Relaxed structures from a DFT study of F on O's site in a stack of amorphous ZrO2 between TiN(001) electrodes

They can include metastable forms and reference structures, such as a clean host or a free molecule. Learned potentials proposed many of the starting structures, and made any amorphous part.

A periodic cell (FN65O103Ti65Zr52, net moment 1.9 μB), relaxed in r2SCAN:
286
Lattice="10.79 0 0 0 10.79 0 -0.0182 1.309 27.4217" pbc="T T T"
N 3.293 1.673 0.017
Ti 9.578 2.924 0.025
N 0.797 3.322 0.045
Ti 2.811 3.737 0.043
Ti 6.989 4.622 0.025
N 4.103 8.331 -0.003
N 5.772 0.013 0.088
Ti 7.795 0.37 0.076
Ti 1.297 1.259 0.07
Ti 5.288 2.047 0.058
Ti 0.415 5.38 0.059
N 2.443 5.814 0.09
Ti 4.511 6.251 0.067
N 6.597 6.638 0.062
Ti 8.652 7.036 0.06
Ti 2.058 7.91 0.105
Ti 6.151 8.693 0.11
Ti 10.405 9.552 0.081
N 1.629 9.975 0.127
Ti 3.7 10.423 0.062
N 7.846 0.414 2.131
Ti 9.928 0.835 2.062
N 1.212 1.251 2.145
Ti 3.287 1.662 2.143
N 5.348 2.083 2.13
Ti 7.417 2.483 2.069
N 9.502 2.903 2.097
N 2.864 3.737 2.127
Ti 4.937 4.165 2.085
N 7.011 4.561 2.092
Ti 9.074 4.963 2.058
N 0.371 5.393 2.121
N 4.521 6.229 2.148
N 8.676 7.047 2.116
Ti 10.77 7.472 2.134
Ti 4.103 8.304 2.143
Ti 8.251 9.131 2.096
N 10.336 9.544 2.139
Ti 0.79 3.324 2.157
Ti 2.453 5.806 2.162
Ti 6.595 6.622 2.156
N 2.037 7.888 2.169
N 6.182 8.717 2.161
Ti 1.616 9.969 2.194
N 3.698 10.385 2.162
Ti 5.775 10.808 2.169
Ti 7.853 0.411 4.239
N 9.915 0.822 4.242
Ti 5.348 2.078 4.247
N 7.426 2.482 4.206
Ti 9.495 2.893 4.221
N 0.783 3.315 4.237
Ti 2.87 3.729 4.248
N 4.935 4.148 4.235
Ti 7.015 4.557 4.213
N 9.084 4.973 4.209
Ti 0.356 5.388 4.23
N 6.594 6.637 4.239
Ti 8.672 7.043 4.221
N 10.745 7.467 4.235
N 8.259 9.127 4.239
Ti 10.318 9.549 4.241
Ti 1.198 1.24 4.254
N 3.279 1.659 4.269
N 2.447 5.809 4.266
Ti 4.519 6.222 4.263
Ti 2.042 7.888 4.263
N 4.108 8.301 4.273
Ti 6.179 8.717 4.253
N 1.618 9.957 4.268
Ti 3.702 10.377 4.281
N 5.771 10.788 4.271
N 1.195 1.233 6.348
Ti 7.419 2.466 6.327
N 9.495 2.888 6.329
Ti 0.784 3.304 6.313
N 2.856 3.731 6.343
N 7.012 4.556 6.311
N 0.358 5.388 6.327
Ti 6.588 6.647 6.319
N 8.665 7.049 6.334
Ti 10.739 7.477 6.33
N 7.845 0.399 6.374
Ti 9.912 0.804 6.416
Ti 3.269 1.661 6.424
N 5.353 2.068 6.363
Ti 4.948 4.15 6.399
Ti 9.074 4.975 6.353
Ti 2.43 5.801 6.39
N 4.518 6.226 6.369
N 2.034 7.883 6.381
Ti 4.12 8.298 6.402
N 6.181 8.715 6.385
Ti 8.251 9.111 6.363
N 10.328 9.531 6.375
Ti 1.612 9.95 6.353
N 3.696 10.368 6.396
Ti 5.782 10.79 6.381
Ti 1.12 1.208 8.404
Ti 5.443 2.063 8.414
N 7.43 2.462 8.416
Ti 9.488 2.882 8.366
N 0.77 3.304 8.388
Ti 2.785 3.724 8.39
Ti 7.05 4.564 8.367
Ti 0.294 5.378 8.381
Ti 4.569 6.297 8.43
N 6.589 6.642 8.414
Ti 8.626 7.066 8.408
N 10.741 7.455 8.416
Ti 2.021 7.936 8.439
N 3.262 1.647 8.489
N 4.944 4.158 8.528
N 9.072 4.961 8.521
N 2.411 5.805 8.517
Ti 6.196 8.705 8.475
N 8.259 9.099 8.488
Ti 10.338 9.458 8.451
N 1.604 9.94 8.475
Ti 3.7 10.314 8.468
Ti 7.856 11.161 8.451
N 9.885 0.79 8.646
N 4.119 8.304 8.568
N 5.796 10.806 8.584
O 7.106 4.521 10.405
O 0.24 5.317 10.41
O 1.097 1.295 10.517
F 9.436 2.884 10.517
O 8.592 6.989 10.475
Zr 3.045 1.647 10.614
O 5.207 2.127 10.612
O 3.002 3.77 10.645
O 4.378 6.233 10.622
O 2.205 7.872 10.604
O 6.211 8.79 10.639
Zr 5.195 4.278 10.723
Zr 2.2 5.695 10.704
O 10.191 9.385 10.66
O 3.918 10.434 10.672
O 7.926 10.879 10.74
Zr 9.047 5.086 10.863
Zr 10.052 0.69 10.979
Zr 5.941 11.063 11.251
Zr 4.313 8.331 11.426
Zr 8.226 8.689 11.458
Zr 0.838 8.44 12.056
O 1.493 6.166 12.537
O 3.12 1.607 12.686
O 9.594 1.626 12.749
O 9.922 7.712 12.714
O 0.554 10.413 12.665
O 5.416 4.263 12.828
O 8.161 4.904 12.762
O 5.444 9.796 12.803
O 2.746 8.88 13.011
O 6.147 1.398 13.095
O 4.738 7.173 13.069
O 7.422 7.51 13.08
O 8.389 9.913 13.298
Zr 8.827 3.276 13.738
Zr 4.573 2.592 13.819
Zr 6.379 5.931 13.786
Zr 2.334 10.864 13.803
Zr 1.101 4.968 14.172
O 2.96 3.974 14.287
Zr 9.8 11.091 14.369
Zr 8.969 7.849 14.542
Zr 6.495 10.48 14.477
O 0.973 1.07 14.82
Zr 3.609 7.732 14.762
O 4.038 0.759 14.869
O 8.105 1.457 14.943
O 10.501 3.444 14.856
O 1.795 6.737 14.921
O 10.5 9.258 15.007
O 4.89 6.048 15.236
O 7.731 4.025 15.253
O 10.094 6.107 15.343
O 7.485 6.637 15.531
O 5.126 8.988 15.513
O 2.455 9.569 15.542
O 7.763 9.2 15.625
O 5.169 3.161 15.678
Zr 3.757 4.658 16.173
O 1.601 4.492 16.34
O 6.107 11.336 16.403
O 10.093 11.451 16.535
Zr 7.105 2.43 16.603
Zr 0.318 2.468 16.634
Zr 3.981 10.584 16.695
Zr 8.689 5.235 16.775
Zr 0.643 9.925 16.77
Zr 1.05 6.486 16.908
O 3.183 6.979 16.851
Zr 6.642 8.172 17.059
O 1.94 1.142 17.309
O 10.583 8.041 17.266
O 9.191 3.098 17.35
O 6.908 4.345 17.632
O 3.779 3.951 18.025
O 10.401 5.405 18.013
O 8.07 6.81 18.026
O 5.087 9.322 18.041
O 2.371 9.41 18.096
O 4.344 1.039 18.227
O 5.41 6.804 18.186
O 7.668 9.32 18.439
O 7.509 1.595 18.52
O 0.709 2.985 18.628
O 10.628 9.924 18.74
Zr 2.848 2.385 18.78
Zr 3.654 7.733 18.782
O 1.845 6.528 18.859
Zr 9.321 8.269 18.995
Zr 6.137 10.941 19.056
Zr 6.373 5.387 19.28
Zr 9.176 2.501 19.584
Zr 0.708 5.136 19.812
Zr 1.529 10.165 19.829
O 7.925 4.077 20.116
O 5.24 1.583 20.404
O 2.301 3.696 20.445
O 9.96 6.555 20.409
O 2.475 1.096 20.46
O 3.969 6.716 20.547
O 3.519 9.388 20.465
O 10.647 1.022 20.57
O 5.277 4.288 20.56
O 7.235 6.584 20.724
O 6.141 9.941 20.787
O 9.114 9.067 20.916
O 10.295 3.803 20.977
O 1.206 8.678 21.029
O 8.089 1.62 21.161
Zr 3.555 4.883 21.597
O 1.603 6.022 21.585
Zr 8.676 5.271 21.688
Zr 1.175 2.321 21.827
Zr 6.244 2.772 21.765
Zr 4.205 11.167 21.767
Zr 6.967 8.404 21.91
Zr 9.333 10.94 21.996
Zr 10.533 7.738 22.146
Zr 3.171 7.997 22.08
O 5.302 7.924 22.634
O 5.543 1.322 22.925
O 2.764 1.529 22.865
O 8.398 7.1 22.913
O 4.585 3.773 22.952
O 7.564 4.01 22.95
O 10.421 1.681 23.093
O 1.887 3.866 23.059
O 10.471 9.613 23.114
O 3.566 9.73 23.134
O 7.796 10.057 23.093
O 10.277 5.664 23.156
O 3.513 6.184 23.257
O 1.46 7.764 23.444
Zr 1.496 5.71 23.9
Zr 3.316 2.735 24.521
Zr 9.072 6.371 24.842
Zr 4.78 5.759 24.987
Zr 0.248 8.874 24.97
Zr 10.247 2.126 25.14
Zr 7.276 3.6 25.109
Zr 4.066 9.727 25.13
Zr 7.988 10.327 25.129
O 8.009 1.667 25.191
O 6.956 5.738 25.193
O 9.357 4.135 25.272
O 2.885 4.889 25.333
O 1.367 2.553 25.381
O 5.234 3.515 25.372
O 0.306 6.678 25.43
O 4.446 7.634 25.437
O 8.854 8.404 25.362
O 6.087 9.989 25.448
O 10.189 10.833 25.423
O 3.736 11.746 25.427
O 2.094 9.33 25.535
N 9.939 2.14 27.346
N 7.39 3.77 27.305
N 4.897 5.501 27.294
N 9.056 6.28 27.284
N 10.768 8.788 27.378
N 8.223 10.425 27.387
